Relaxed crystal structures

MgZn5Ti12O30 (Pm), relaxed in r2SCAN:
{"group": "Pm", "cell": {"a": 5.214, "b": 10.128, "c": 10.464, "beta": 96.96}, "sites": [["Mg", "1a", 0.3236, 0, 0.9348], ["Zn", "1a", 0.6475, 0, 0.2732], ["Zn", "1a", 0.9766, 0, 0.6011], ["Zn", "1b", 0.6839, 0.5, 0.0589], ["Zn", "1b", 0.02, 0.5, 0.3963], ["Zn", "1b", 0.3569, 0.5, 0.7311], ["Ti", "2c", 0.2192, 0.3146, 0.9552], ["Ti", "2c", 0.5575, 0.3183, 0.2874], ["Ti", "2c", 0.8902, 0.3174, 0.6224], ["Ti", "2c", 0.7773, 0.181, 0.0449], ["Ti", "2c", 0.1128, 0.1845, 0.3771], ["Ti", "2c", 0.4429, 0.1818, 0.7099], ["O", "1a", 0.6414, 0, 0.0773], ["O", "1a", 0.9749, 0, 0.4043], ["O", "1a", 0.3007, 0, 0.7334], ["O", "1b", 0.3562, 0.5, 0.9276], ["O", "1b", 0.6932, 0.5, 0.2575], ["O", "1b", 0.0307, 0.5, 0.5973], ["O", "2c", 0.0758, 0.1365, 0.9854], ["O", "2c", 0.4125, 0.1393, 0.3187], ["O", "2c", 0.7419, 0.1386, 0.6484], ["O", "2c", 0.9182, 0.3604, 0.012], ["O", "2c", 0.2573, 0.3625, 0.3472], ["O", "2c", 0.5931, 0.3609, 0.6856], ["O", "2c", 0.5212, 0.1816, 0.8952], ["O", "2c", 0.8597, 0.1952, 0.2285], ["O", "2c", 0.1916, 0.195, 0.5602], ["O", "2c", 0.4732, 0.3063, 0.1034], ["O", "2c", 0.8079, 0.3119, 0.4383], ["O", "2c", 0.1438, 0.3048, 0.7718]]}

ZnHf2O5 (Cmcm), relaxed in r2SCAN:
{"group": "Cmcm", "cell": {"a": 3.95, "b": 10.295, "c": 10.511}, "sites": [["Zn", "4c", 0, 0.1772, 0.25], ["Hf", "8f", 0, 0.1384, 0.5687], ["O", "4c", 0, 0.773, 0.25], ["O", "8f", 0, 0.0489, 0.112], ["O", "8f", 0, 0.3083, 0.0618]]}

MgZn5Ti12O30 (P1), relaxed in r2SCAN:
{"group": "P1", "cell": {"a": 5.219, "b": 10.109, "c": 10.493, "alpha": 89.77, "beta": 96.97, "gamma": 90.16}, "sites": [["Mg", "1a", 0.772, 0.1819, 0.0479], ["Zn", "1a", 0.6471, 0.0037, 0.2721], ["Zn", "1a", 0.9731, 0.0008, 0.6023], ["Zn", "1a", 0.6953, 0.4932, 0.0611], ["Zn", "1a", 0.0188, 0.5002, 0.3938], ["Zn", "1a", 0.3531, 0.4984, 0.7313], ["Ti", "1a", 0.3236, 0.0045, 0.9339], ["Ti", "1a", 0.2208, 0.3109, 0.958], ["Ti", "1a", 0.2277, 0.6794, 0.9543], ["Ti", "1a", 0.5556, 0.314, 0.2862], ["Ti", "1a", 0.5553, 0.6817, 0.2879], ["Ti", "1a", 0.8926, 0.3156, 0.6218], ["Ti", "1a", 0.8928, 0.6814, 0.6204], ["Ti", "1a", 0.7777, 0.8161, 0.046], ["Ti", "1a", 0.1042, 0.1868, 0.3763], ["Ti", "1a", 0.1132, 0.8206, 0.3774], ["Ti", "1a", 0.443, 0.1881, 0.7105], ["Ti", "1a", 0.4443, 0.8117, 0.7082], ["O", "1a", 0.6037, -0.0095, 0.0699], ["O", "1a", 0.9748, -0.0046, 0.4089], ["O", "1a", 0.2885, -0.0045, 0.745], ["O", "1a", 0.3666, 0.5048, 0.9288], ["O", "1a", 0.6947, 0.5025, 0.258], ["O", "1a", 0.029, 0.5023, 0.5948], ["O", "1a", 0.1, 0.127, 0.9819], ["O", "1a", 0.0768, 0.8696, 0.9803], ["O", "1a", 0.4032, 0.139, 0.3177], ["O", "1a", 0.4153, 0.8626, 0.32], ["O", "1a", 0.7375, 0.1391, 0.6485], ["O", "1a", 0.7406, 0.8613, 0.6499], ["O", "1a", 0.9334, 0.3616, 0.0104], ["O", "1a", 0.9211, 0.6416, 0.013], ["O", "1a", 0.257, 0.3613, 0.3493], ["O", "1a", 0.2573, 0.6382, 0.3467], ["O", "1a", 0.5939, 0.3611, 0.6855], ["O", "1a", 0.5925, 0.6374, 0.6846], ["O", "1a", 0.5151, 0.1714, 0.8896], ["O", "1a", 0.5159, 0.8167, 0.8947], ["O", "1a", 0.8488, 0.1855, 0.2378], ["O", "1a", 0.8656, 0.8117, 0.225], ["O", "1a", 0.1822, 0.1885, 0.5643], ["O", "1a", 0.1946, 0.8048, 0.562], ["O", "1a", 0.4728, 0.3115, 0.1048], ["O", "1a", 0.4742, 0.699, 0.1042], ["O", "1a", 0.8079, 0.3149, 0.4396], ["O", "1a", 0.8094, 0.6936, 0.4371], ["O", "1a", 0.1475, 0.312, 0.7708], ["O", "1a", 0.1407, 0.6932, 0.7718]]}
